Relaxed structures from a DFT study of O in place of N at the 180° domain wall on (21-30) in wurtzite AlN

They can include metastable forms and reference structures, such as a clean host or a free molecule. Learned potentials proposed many of the starting structures, and made any amorphous part.

The defect with the wall at one place (Al108N107O, charge +1), relaxed in r2SCAN+rVV10:
216
Lattice="10.0516 0 0 0 8.0474 0 -0.0002 2.8696 26.946" pbc="T T T"
N 2.68 0.237 0.367
Al 4.583 0.248 0.379
N 7.707 0.237 0.368
Al 9.609 0.247 0.378
N 0.166 1.94 0.699
Al 2.07 1.929 0.709
N 5.192 1.94 0.701
Al 7.096 1.928 0.71
N 2.675 5.418 1.372
Al 4.585 5.419 1.384
N 7.702 5.418 1.372
Al 9.612 5.419 1.383
N 0.182 7.131 1.67
Al 2.058 7.127 1.669
N 5.208 7.132 1.671
Al 7.084 7.126 1.669
N 2.691 2.538 2.338
Al 4.573 2.536 2.339
N 7.717 2.538 2.339
Al 9.599 2.535 2.338
N 0.18 4.252 2.67
Al 2.062 4.258 2.668
N 5.205 4.252 2.67
Al 7.087 4.258 2.668
N 2.686 7.709 3.33
Al 4.576 7.71 3.338
N 7.712 7.709 3.33
Al 9.602 7.71 3.337
N 0.174 1.385 3.665
Al 2.065 1.384 3.669
N 5.2 1.385 3.666
Al 7.091 1.384 3.67
N 2.688 4.83 4.329
Al 4.577 4.829 4.333
N 7.714 4.83 4.329
Al 9.603 4.829 4.333
N 0.175 6.554 4.657
Al 2.067 6.556 4.658
N 5.2 6.554 4.657
Al 7.093 6.556 4.658
N 2.687 1.958 5.329
Al 4.58 1.957 5.329
N 7.713 1.958 5.329
Al 9.606 1.956 5.329
N 0.175 3.682 5.657
Al 2.064 3.683 5.654
N 5.201 3.682 5.657
Al 7.09 3.683 5.653
N 2.687 7.127 6.32
Al 4.578 7.129 6.317
N 7.713 7.127 6.32
Al 9.604 7.129 6.317
Al 2.063 0.802 6.649
Al 7.089 0.802 6.649
N 0.174 0.804 6.657
N 5.199 0.804 6.656
N 2.692 4.26 7.316
Al 4.574 4.255 7.318
N 7.718 4.26 7.315
Al 9.6 4.254 7.318
N 0.179 5.974 7.647
Al 2.06 5.977 7.648
N 5.205 5.975 7.647
Al 7.086 5.977 7.648
N 2.694 1.381 8.316
Al 4.57 1.386 8.318
N 7.721 1.381 8.315
Al 9.596 1.386 8.318
N 0.163 3.095 8.615
Al 2.073 3.094 8.603
N 5.189 3.095 8.614
Al 7.099 3.094 8.602
N 2.679 6.573 9.285
Al 4.583 6.585 9.276
N 7.706 6.573 9.284
Al 9.609 6.584 9.277
N 0.167 8.275 9.621
Al 2.07 8.265 9.609
N 5.194 8.275 9.619
Al 7.096 8.265 9.607
Al 0.264 3.694 10.36
N 2.165 3.684 10.364
Al 5.29 3.695 10.358
N 7.192 3.684 10.362
Al 2.778 5.376 10.689
N 4.68 5.387 10.695
Al 7.803 5.375 10.688
N 9.706 5.387 10.696
Al 0.263 8.865 11.367
N 2.171 8.864 11.37
Al 5.289 8.867 11.365
N 7.198 8.864 11.367
Al 2.793 2.526 11.649
Al 7.818 2.526 11.647
N 4.668 2.532 11.667
N 9.694 2.531 11.669
Al 0.281 5.983 12.317
N 2.161 5.986 12.335
Al 5.306 5.984 12.316
N 7.187 5.986 12.332
Al 7.817 7.705 12.648
Al 2.792 7.705 12.652
N 4.674 7.701 12.668
N 9.7 7.699 12.674
Al 0.281 3.109 13.318
N 2.17 3.108 13.327
Al 5.306 3.111 13.317
N 7.197 3.108 13.324
Al 2.795 4.83 13.646
Al 7.817 4.83 13.645
N 4.685 4.834 13.659
N 9.709 4.833 13.662
Al 0.284 8.28 14.316
N 2.171 8.277 14.332
Al 5.309 8.28 14.314
N 7.2 8.278 14.325
Al 2.795 1.958 14.642
Al 7.819 1.957 14.638
N 4.687 1.957 14.653
N 9.712 1.957 14.66
Al 0.294 5.403 15.3
N 2.179 5.406 15.32
Al 5.31 5.406 15.306
N 7.202 5.407 15.317
Al 2.805 7.128 15.64
Al 7.822 7.128 15.632
N 4.693 7.131 15.654
N 9.716 7.122 15.671
Al 0.289 2.535 16.303
N 2.176 2.533 16.318
Al 5.314 2.532 16.302
N 7.208 2.532 16.312
Al 2.808 4.257 16.634
N 4.696 4.257 16.647
Al 7.823 4.255 16.627
N 9.718 4.271 16.655
Al 0.313 7.743 17.266
N 2.173 7.698 17.32
Al 5.321 7.71 17.298
N 7.228 7.705 17.309
Al 2.81 9.435 17.637
N 4.698 9.428 17.638
Al 7.825 9.44 17.636
N 9.721 9.423 17.651
Al 0.314 4.787 18.291
N 2.174 4.848 18.303
Al 5.322 4.826 18.298
N 7.229 4.835 18.3
Al 2.834 6.558 18.633
N 4.717 6.557 18.633
Al 7.755 6.557 18.633
O 9.722 6.559 18.633
Al 0.3 10.016 19.301
N 2.184 10.011 19.295
Al 5.316 10.005 19.298
N 7.21 10.007 19.295
Al 2.812 3.685 19.633
N 4.699 3.685 19.623
Al 7.825 3.68 19.637
N 9.72 3.702 19.624
N 2.172 7.128 20.275
Al 5.32 7.133 20.302
N 7.227 7.131 20.288
Al 0.313 7.152 20.345
Al 2.808 8.861 20.627
N 4.696 8.853 20.621
Al 7.823 8.864 20.631
N 9.718 8.852 20.605
Al 0.296 4.253 21.299
N 2.181 4.257 21.282
Al 5.312 4.255 21.294
N 7.204 4.256 21.283
Al 2.805 5.978 21.625
N 4.693 5.983 21.613
Al 7.821 5.974 21.632
N 9.715 5.98 21.594
Al 0.284 9.43 22.295
N 2.173 9.426 22.276
Al 5.308 9.429 22.295
N 7.202 9.428 22.281
Al 2.8 3.105 22.618
N 4.687 3.107 22.608
Al 7.82 3.106 22.62
N 9.711 3.106 22.603
Al 0.282 6.553 23.285
N 2.17 6.551 23.268
Al 5.306 6.554 23.287
N 7.199 6.551 23.273
Al 2.795 8.274 23.614
N 4.684 8.276 23.608
Al 7.819 8.274 23.616
N 9.71 8.274 23.601
Al 0.28 3.676 24.283
N 2.161 3.682 24.264
Al 5.305 3.679 24.285
N 7.187 3.683 24.266
Al 2.793 5.399 24.613
N 4.674 5.399 24.599
Al 7.818 5.399 24.617
N 9.7 5.397 24.592
Al 0.28 8.857 25.284
N 2.155 8.851 25.263
Al 5.306 8.858 25.286
N 7.182 8.851 25.265
Al 2.776 10.564 25.567
N 4.685 10.566 25.565
Al 7.801 10.564 25.568
N 9.71 10.565 25.563
Al 0.264 6.007 26.241
N 2.166 5.996 26.234
Al 5.29 6.007 26.244
N 7.193 5.995 26.237
Al 2.777 7.688 26.573
N 4.678 7.698 26.569
Al 7.802 7.688 26.574
N 9.704 7.698 26.567

The defect with the wall at one place (Al108N107O, charge +1), relaxed in r2SCAN+rVV10:
216
Lattice="10.0516 0 0 0 8.0474 0 -0.0002 2.8696 26.946" pbc="T T T"
N 2.701 0.237 0.376
Al 4.603 0.247 0.372
N 7.727 0.237 0.378
Al 9.628 0.247 0.373
N 0.187 1.939 0.71
Al 2.09 1.928 0.702
N 5.212 1.94 0.709
Al 7.115 1.928 0.703
N 2.694 5.417 1.381
Al 4.604 5.419 1.379
N 7.721 5.417 1.384
Al 9.629 5.418 1.381
N 0.198 7.131 1.683
Al 2.074 7.125 1.661
N 5.224 7.132 1.68
Al 7.099 7.125 1.662
N 2.705 2.538 2.346
Al 4.587 2.537 2.33
N 7.731 2.538 2.348
Al 9.611 2.535 2.33
N 0.193 4.251 2.688
Al 2.076 4.258 2.661
N 5.218 4.253 2.682
Al 7.1 4.258 2.665
N 2.696 7.708 3.338
Al 4.586 7.711 3.33
N 7.723 7.708 3.34
Al 9.611 7.709 3.331
N 0.183 1.385 3.675
Al 2.075 1.383 3.658
N 5.208 1.386 3.672
Al 7.097 1.383 3.66
N 2.692 4.831 4.339
Al 4.584 4.833 4.327
N 7.722 4.83 4.345
Al 9.609 4.832 4.33
N 0.181 6.557 4.673
Al 2.074 6.557 4.652
N 5.205 6.557 4.666
Al 7.097 6.558 4.655
N 2.691 1.959 5.331
Al 4.582 1.958 5.319
N 7.714 1.959 5.333
Al 9.599 1.956 5.314
Al 2.071 3.68 5.646
N 0.177 3.674 5.684
N 5.2 3.684 5.668
Al 7.088 3.68 5.653
N 2.685 7.132 6.326
Al 4.579 7.132 6.315
N 7.717 7.133 6.331
Al 9.604 7.135 6.317
Al 2.07 0.808 6.64
Al 7.085 0.809 6.647
N 0.175 0.824 6.668
N 5.197 0.81 6.66
N 2.665 4.258 7.323
Al 4.572 4.263 7.312
N 7.72 4.25 7.333
Al 9.58 4.296 7.279
Al 2.068 5.992 7.65
N 0.173 5.975 7.664
N 5.195 5.98 7.651
Al 7.083 5.987 7.651
Al 9.578 1.34 8.304
N 2.664 1.387 8.313
Al 4.572 1.379 8.311
N 7.718 1.4 8.317
O 0.171 3.112 8.646
Al 2.138 3.11 8.646
N 5.176 3.109 8.646
Al 7.059 3.11 8.646
N 2.684 6.56 9.309
Al 4.577 6.558 9.311
N 7.709 6.563 9.308
Al 9.593 6.568 9.314
N 0.173 8.302 9.637
N 5.194 8.285 9.636
Al 7.082 8.285 9.646
Al 2.068 8.28 9.65
N 2.666 3.683 10.301
Al 4.573 3.686 10.315
N 7.721 3.681 10.288
Al 9.58 3.704 10.358
N 0.175 5.404 10.618
Al 2.07 5.417 10.645
N 5.197 5.406 10.634
Al 7.085 5.413 10.64
N 2.689 8.857 11.296
Al 4.581 8.855 11.306
N 7.712 8.857 11.295
Al 9.597 8.853 11.312
N 0.178 2.533 11.608
Al 2.071 2.527 11.645
N 5.199 2.535 11.625
Al 7.087 2.53 11.638
N 2.691 5.98 12.294
Al 4.585 5.982 12.308
N 7.719 5.979 12.289
Al 9.609 5.983 12.308
N 0.182 7.706 12.616
Al 2.073 7.706 12.633
N 5.205 7.707 12.621
Al 7.093 7.705 12.631
N 2.694 3.104 13.286
Al 4.586 3.107 13.3
N 7.722 3.103 13.281
Al 9.611 3.106 13.298
N 0.183 4.827 13.614
Al 2.073 4.827 13.629
N 5.208 4.829 13.621
Al 7.097 4.827 13.627
N 2.705 8.283 14.279
Al 4.587 8.278 14.297
N 7.731 8.282 14.277
Al 9.612 8.276 14.296
N 0.192 1.95 14.605
Al 2.074 1.952 14.63
N 5.218 1.951 14.612
Al 7.098 1.952 14.627
N 2.71 5.404 15.278
Al 4.586 5.41 15.299
N 7.737 5.404 15.277
Al 9.612 5.409 15.296
N 0.182 7.117 15.576
Al 2.091 7.116 15.581
N 5.207 7.119 15.579
Al 7.116 7.117 15.58
N 7.725 2.549 16.247
N 2.699 2.548 16.25
Al 4.602 2.56 16.257
Al 9.628 2.559 16.254
Al 2.09 4.24 16.587
Al 7.115 4.241 16.586
N 0.188 4.25 16.58
N 5.214 4.251 16.582
Al 0.283 7.717 17.337
N 2.185 7.707 17.327
Al 5.309 7.717 17.338
N 7.212 7.707 17.326
Al 2.796 9.398 17.669
N 4.699 9.409 17.66
Al 7.822 9.398 17.668
N 9.726 9.409 17.658
Al 0.28 4.841 18.342
N 2.19 4.84 18.331
Al 5.307 4.841 18.344
N 7.217 4.84 18.331
Al 2.808 6.549 18.628
Al 7.834 6.549 18.628
N 4.684 6.554 18.631
N 9.71 6.554 18.63
Al 0.293 10.005 19.297
N 2.175 10.008 19.298
Al 5.319 10.005 19.298
N 7.201 10.008 19.298
Al 2.805 3.68 19.628
N 4.687 3.675 19.63
Al 7.831 3.68 19.628
N 9.712 3.674 19.629
Al 0.29 7.132 20.297
N 2.18 7.131 20.289
Al 5.316 7.132 20.297
N 7.205 7.131 20.289
Al 2.801 8.853 20.629
N 4.692 8.855 20.625
Al 7.827 8.853 20.629
N 9.718 8.855 20.625
Al 0.289 4.251 21.292
N 2.178 4.252 21.288
Al 5.315 4.251 21.293
N 7.204 4.252 21.288
Al 2.799 5.978 21.617
N 4.691 5.977 21.617
Al 7.825 5.978 21.617
N 9.717 5.977 21.616
Al 0.286 9.426 22.288
N 2.179 9.427 22.288
Al 5.312 9.426 22.288
N 7.204 9.427 22.288
Al 2.802 3.105 22.613
N 4.691 3.104 22.617
Al 7.828 3.105 22.613
N 9.717 3.104 22.617
N 2.179 6.549 23.279
N 7.205 6.549 23.28
Al 0.288 6.551 23.276
Al 5.314 6.551 23.276
Al 2.803 8.272 23.608
N 4.693 8.273 23.616
Al 7.828 8.272 23.609
N 9.718 8.273 23.616
Al 0.292 3.676 24.278
N 2.174 3.682 24.275
Al 5.318 3.677 24.277
N 7.2 3.682 24.276
Al 2.806 5.399 24.607
N 4.688 5.397 24.606
Al 7.832 5.4 24.608
N 9.713 5.397 24.607
Al 0.295 8.855 25.278
N 2.171 8.85 25.274
Al 5.322 8.855 25.277
N 7.197 8.85 25.276
Al 2.793 10.563 25.561
N 4.703 10.564 25.573
Al 7.819 10.563 25.563
N 9.729 10.564 25.574
Al 0.283 6.006 26.236
N 2.186 5.995 26.244
Al 5.309 6.007 26.236
N 7.213 5.996 26.245
Al 2.796 7.687 26.567
N 4.698 7.698 26.578
Al 7.822 7.688 26.569
N 9.725 7.697 26.581

The defect with the wall at one place (Al108N107O, charge +1), relaxed in r2SCAN+rVV10:
216
Lattice="10.0516 0 0 0 8.0474 0 -0.0002 2.8696 26.946" pbc="T T T"
N 2.686 0.237 0.371
Al 4.588 0.246 0.374
N 7.712 0.237 0.371
Al 9.614 0.246 0.374
N 0.172 1.938 0.704
Al 2.075 1.928 0.706
N 5.198 1.938 0.704
Al 7.101 1.928 0.706
N 2.682 5.418 1.376
Al 4.591 5.418 1.38
N 7.708 5.418 1.376
Al 9.617 5.418 1.38
N 0.187 7.131 1.675
Al 2.063 7.126 1.665
N 5.213 7.131 1.674
Al 7.089 7.126 1.665
N 2.696 2.537 2.342
Al 4.578 2.535 2.334
N 7.722 2.537 2.342
Al 9.604 2.534 2.334
N 0.185 4.252 2.674
Al 2.067 4.257 2.664
N 5.21 4.252 2.673
Al 7.092 4.257 2.664
N 2.691 7.708 3.334
Al 4.581 7.709 3.333
N 7.717 7.708 3.334
Al 9.607 7.709 3.334
N 0.179 1.384 3.67
Al 2.07 1.383 3.665
N 5.204 1.385 3.669
Al 7.096 1.383 3.664
N 2.692 4.83 4.332
Al 4.581 4.829 4.328
N 7.718 4.829 4.332
Al 9.607 4.828 4.329
N 0.179 6.553 4.663
Al 2.071 6.555 4.654
N 5.205 6.554 4.66
Al 7.097 6.555 4.653
N 2.691 1.957 5.333
Al 4.583 1.956 5.324
N 7.717 1.957 5.332
Al 9.61 1.955 5.325
Al 2.068 3.683 5.649
Al 7.094 3.682 5.648
N 0.179 3.681 5.662
N 5.204 3.682 5.66
N 2.69 7.126 6.325
Al 4.581 7.129 6.312
N 7.717 7.126 6.324
Al 9.607 7.127 6.315
Al 2.067 0.801 6.645
Al 7.092 0.801 6.643
N 0.177 0.802 6.662
N 5.202 0.803 6.659
N 2.695 4.261 7.319
Al 4.577 4.255 7.313
N 7.721 4.259 7.318
Al 9.602 4.253 7.314
Al 2.064 5.977 7.647
Al 7.088 5.975 7.643
N 0.181 5.973 7.658
N 5.207 5.975 7.651
N 2.697 1.379 8.319
Al 4.573 1.385 8.313
N 7.723 1.38 8.316
Al 9.598 1.385 8.315
N 0.166 3.094 8.619
Al 2.078 3.092 8.597
N 5.189 3.095 8.616
Al 7.098 3.091 8.595
N 2.68 6.573 9.293
Al 4.586 6.588 9.273
N 7.71 6.57 9.288
Al 9.609 6.585 9.277
N 0.166 8.276 9.63
Al 2.073 8.267 9.608
N 5.198 8.277 9.621
Al 7.099 8.265 9.602
Al 0.276 3.694 10.352
N 2.172 3.685 10.364
Al 5.293 3.694 10.355
N 7.196 3.682 10.361
Al 2.791 5.373 10.688
N 4.69 5.39 10.698
Al 7.799 5.372 10.681
N 9.704 5.379 10.717
Al 0.267 8.872 11.368
N 2.172 8.867 11.373
Al 5.296 8.868 11.364
N 7.21 8.864 11.364
Al 2.803 2.527 11.647
Al 7.821 2.525 11.64
N 4.677 2.534 11.67
N 9.7 2.549 11.679
Al 0.31 6.026 12.279
N 2.161 5.98 12.342
Al 5.316 5.99 12.316
N 7.212 5.987 12.333
Al 2.804 7.712 12.657
N 4.684 7.7 12.664
Al 7.82 7.716 12.656
N 9.706 7.695 12.678
Al 0.309 3.07 13.316
N 2.168 3.127 13.324
Al 5.317 3.106 13.322
N 7.223 3.112 13.32
Al 2.828 4.835 13.655
N 4.71 4.836 13.655
Al 7.749 4.834 13.655
O 9.717 4.838 13.655
Al 0.296 8.291 14.328
N 2.179 8.286 14.319
Al 5.311 8.28 14.324
N 7.204 8.282 14.319
N 4.694 1.961 14.644
N 9.715 1.978 14.645
Al 2.805 1.962 14.653
Al 7.818 1.956 14.657
N 2.169 5.405 15.297
Al 5.316 5.41 15.324
N 7.223 5.407 15.31
Al 0.309 5.428 15.366
Al 2.804 7.137 15.649
N 4.692 7.129 15.644
N 9.714 7.127 15.628
Al 7.819 7.141 15.654
Al 0.294 2.529 16.321
N 2.179 2.533 16.305
Al 5.31 2.531 16.316
N 7.201 2.532 16.306
Al 2.803 4.254 16.647
N 4.691 4.259 16.635
N 9.713 4.257 16.616
Al 7.819 4.251 16.654
Al 0.284 7.707 17.315
N 2.172 7.702 17.297
Al 5.309 7.706 17.315
N 7.2 7.704 17.302
Al 2.797 9.427 17.644
N 4.686 9.429 17.632
Al 7.817 9.429 17.646
N 9.71 9.428 17.627
Al 0.282 4.83 18.308
N 2.17 4.83 18.289
Al 5.307 4.831 18.309
N 7.199 4.83 18.295
Al 2.794 6.554 18.639
N 4.684 6.554 18.629
Al 7.818 6.555 18.641
N 9.709 6.553 18.622
Al 0.279 10 19.303
N 2.169 10.002 19.29
Al 5.304 10.003 19.304
N 7.195 10.002 19.293
Al 2.791 3.679 19.631
N 4.681 3.68 19.621
Al 7.815 3.679 19.634
N 9.707 3.678 19.615
Al 0.277 7.127 20.297
N 2.167 7.128 20.286
Al 5.303 7.129 20.3
N 7.194 7.128 20.288
Al 2.789 8.852 20.63
N 4.68 8.853 20.621
Al 7.814 8.852 20.631
N 9.705 8.851 20.618
Al 0.275 4.252 21.289
N 2.165 4.254 21.279
Al 5.301 4.253 21.292
N 7.192 4.254 21.282
Al 2.788 5.978 21.623
N 4.678 5.977 21.615
Al 7.814 5.978 21.624
N 9.704 5.976 21.613
Al 0.273 9.425 22.29
N 2.165 9.427 22.282
Al 5.299 9.426 22.291
N 7.191 9.427 22.283
Al 2.788 3.105 22.614
N 4.678 3.105 22.61
Al 7.814 3.105 22.615
N 9.704 3.105 22.607
N 2.165 6.549 23.275
N 7.191 6.549 23.277
Al 0.274 6.551 23.28
Al 5.3 6.551 23.281
Al 2.789 8.272 23.611
N 4.678 8.274 23.611
Al 7.814 8.272 23.612
N 9.704 8.273 23.61
Al 0.277 3.676 24.278
N 2.159 3.682 24.268
Al 5.302 3.677 24.279
N 7.185 3.682 24.269
Al 2.791 5.399 24.611
N 4.673 5.396 24.603
Al 7.817 5.399 24.612
N 9.698 5.396 24.601
Al 0.28 8.855 25.279
N 2.156 8.851 25.269
Al 5.306 8.856 25.28
N 7.182 8.851 25.27
Al 2.777 10.564 25.564
N 4.687 10.564 25.568
Al 7.803 10.563 25.564
N 9.713 10.564 25.567
Al 0.268 6.005 26.239
N 2.171 5.995 26.24
Al 5.293 6.006 26.239
N 7.197 5.995 26.241
Al 2.78 7.688 26.57
N 4.682 7.697 26.572
Al 7.806 7.688 26.57
N 9.709 7.697 26.572

The defect with the wall at one place (Al108N107O, charge +1), relaxed in r2SCAN+rVV10:
216
Lattice="10.0516 0 0 0 8.0474 0 -0.0002 2.8696 26.946" pbc="T T T"
N 2.687 0.237 0.371
Al 4.589 0.246 0.375
N 7.713 0.237 0.371
Al 9.615 0.246 0.374
N 0.173 1.938 0.703
Al 2.076 1.928 0.705
N 5.199 1.938 0.703
Al 7.102 1.928 0.705
N 2.683 5.417 1.376
Al 4.592 5.418 1.38
N 7.709 5.417 1.376
Al 9.618 5.418 1.38
N 0.188 7.131 1.675
Al 2.064 7.126 1.665
N 5.214 7.131 1.674
Al 7.09 7.126 1.665
N 2.698 2.538 2.341
Al 4.579 2.535 2.333
N 7.724 2.538 2.34
Al 9.605 2.535 2.333
N 0.186 4.252 2.675
Al 2.068 4.258 2.666
N 5.212 4.252 2.675
Al 7.094 4.258 2.665
N 2.692 7.707 3.335
Al 4.582 7.709 3.333
N 7.718 7.708 3.333
Al 9.608 7.709 3.334
N 0.181 1.384 3.667
Al 2.071 1.383 3.663
N 5.206 1.385 3.666
Al 7.097 1.383 3.662
N 2.694 4.83 4.334
Al 4.583 4.83 4.329
N 7.72 4.83 4.333
Al 9.609 4.829 4.33
N 0.18 6.554 4.664
Al 2.073 6.556 4.656
N 5.206 6.555 4.662
Al 7.099 6.556 4.653
N 2.694 1.958 5.328
Al 4.584 1.956 5.319
N 7.72 1.958 5.326
Al 9.61 1.956 5.32
N 0.181 3.68 5.661
Al 2.072 3.681 5.653
N 5.207 3.68 5.66
Al 7.097 3.681 5.651
N 2.692 7.13 6.328
Al 4.585 7.129 6.317
N 7.719 7.129 6.324
Al 9.611 7.128 6.319
Al 2.069 0.807 6.643
Al 7.094 0.807 6.64
N 0.18 0.807 6.656
N 5.205 0.808 6.654
N 2.692 4.253 7.323
Al 4.582 4.255 7.309
N 7.718 4.253 7.32
Al 9.608 4.255 7.309
Al 2.069 5.976 7.641
Al 7.092 5.976 7.635
N 0.179 5.977 7.661
N 5.202 5.978 7.656
N 2.696 1.384 8.315
Al 4.578 1.38 8.307
N 7.723 1.385 8.31
Al 9.604 1.379 8.307
N 0.185 3.099 8.647
Al 2.067 3.102 8.641
N 5.207 3.1 8.646
Al 7.087 3.099 8.633
N 2.695 6.553 9.321
Al 4.575 6.561 9.31
N 7.725 6.555 9.308
Al 9.597 6.563 9.309
N 0.163 8.271 9.62
Al 2.076 8.269 9.598
N 5.191 8.269 9.611
Al 7.1 8.267 9.589
N 2.686 3.698 10.286
Al 4.591 3.712 10.27
N 7.709 3.694 10.277
Al 9.606 3.709 10.26
N 0.16 5.397 10.632
Al 2.076 5.385 10.603
N 5.205 5.404 10.618
Al 7.103 5.388 10.587
Al 0.268 8.877 11.355
N 2.166 8.861 11.366
Al 5.295 8.868 11.351
N 7.2 8.857 11.355
Al 2.79 2.503 11.686
N 4.691 2.515 11.694
Al 7.801 2.501 11.677
N 9.708 2.532 11.702
Al 0.28 6.033 12.335
N 2.158 5.987 12.377
Al 5.308 5.997 12.357
N 7.24 5.986 12.352
Al 7.82 7.71 12.648
Al 2.802 7.704 12.65
N 4.678 7.702 12.659
N 9.698 7.707 12.676
Al 0.309 3.068 13.312
N 2.161 3.13 13.329
Al 5.316 3.106 13.318
N 7.213 3.115 13.326
Al 2.825 4.837 13.65
N 4.701 4.83 13.657
Al 7.752 4.832 13.654
O 9.708 4.833 13.658
Al 0.295 8.299 14.326
N 2.178 8.29 14.315
Al 5.309 8.285 14.321
N 7.201 8.284 14.314
N 4.692 1.964 14.648
N 9.713 1.983 14.65
Al 2.804 1.962 14.659
Al 7.817 1.954 14.662
N 2.169 5.402 15.3
Al 5.315 5.408 15.327
N 7.221 5.404 15.311
Al 0.312 5.428 15.376
Al 2.802 7.138 15.646
N 4.691 7.129 15.64
Al 7.816 7.14 15.649
N 9.713 7.128 15.624
Al 0.292 2.53 16.324
N 2.177 2.534 16.307
Al 5.308 2.531 16.318
N 7.2 2.532 16.309
Al 2.803 4.254 16.649
N 4.69 4.259 16.637
N 9.711 4.257 16.621
Al 7.817 4.251 16.656
Al 0.283 7.707 17.314
N 2.171 7.702 17.296
Al 5.307 7.705 17.313
N 7.2 7.703 17.299
Al 2.796 9.427 17.645
N 4.685 9.428 17.633
Al 7.816 9.428 17.647
N 9.709 9.428 17.628
Al 0.281 4.83 18.311
N 2.169 4.83 18.292
Al 5.306 4.831 18.311
N 7.198 4.83 18.297
Al 2.793 6.555 18.639
N 4.683 6.555 18.628
Al 7.817 6.555 18.64
N 9.709 6.553 18.621
Al 0.279 10 19.304
N 2.168 10.001 19.291
Al 5.303 10.002 19.305
N 7.194 10.002 19.294
Al 2.791 3.679 19.633
N 4.681 3.679 19.622
Al 7.815 3.678 19.636
N 9.706 3.678 19.617
Al 0.277 7.128 20.297
N 2.167 7.128 20.286
Al 5.302 7.129 20.299
N 7.193 7.128 20.288
Al 2.789 8.852 20.631
N 4.679 8.852 20.622
Al 7.814 8.852 20.632
N 9.705 8.851 20.619
Al 0.275 4.252 21.29
N 2.165 4.254 21.28
Al 5.3 4.253 21.293
N 7.191 4.254 21.283
Al 2.788 5.978 21.623
N 4.678 5.977 21.615
Al 7.813 5.978 21.624
N 9.704 5.976 21.612
Al 0.273 9.425 22.29
N 2.165 9.427 22.282
Al 5.298 9.426 22.292
N 7.191 9.427 22.284
Al 2.788 3.105 22.615
N 4.678 3.105 22.61
Al 7.814 3.105 22.616
N 9.703 3.104 22.608
N 2.165 6.549 23.275
N 7.191 6.55 23.276
Al 0.274 6.551 23.28
Al 5.3 6.551 23.281
Al 2.789 8.272 23.612
N 4.678 8.274 23.611
Al 7.814 8.272 23.612
N 9.704 8.273 23.61
Al 0.277 3.676 24.278
N 2.159 3.682 24.268
Al 5.303 3.677 24.28
N 7.185 3.682 24.269
Al 2.792 5.399 24.611
N 4.673 5.396 24.602
Al 7.818 5.399 24.611
N 9.699 5.396 24.601
Al 0.281 8.855 25.28
N 2.157 8.851 25.269
Al 5.306 8.856 25.28
N 7.182 8.851 25.27
Al 2.778 10.563 25.564
N 4.687 10.564 25.568
Al 7.804 10.563 25.564
N 9.713 10.564 25.567
Al 0.268 6.006 26.238
N 2.171 5.996 26.239
Al 5.294 6.006 26.239
N 7.197 5.996 26.24
Al 2.781 7.688 26.57
N 4.683 7.697 26.573
Al 7.807 7.688 26.57
N 9.709 7.697 26.572
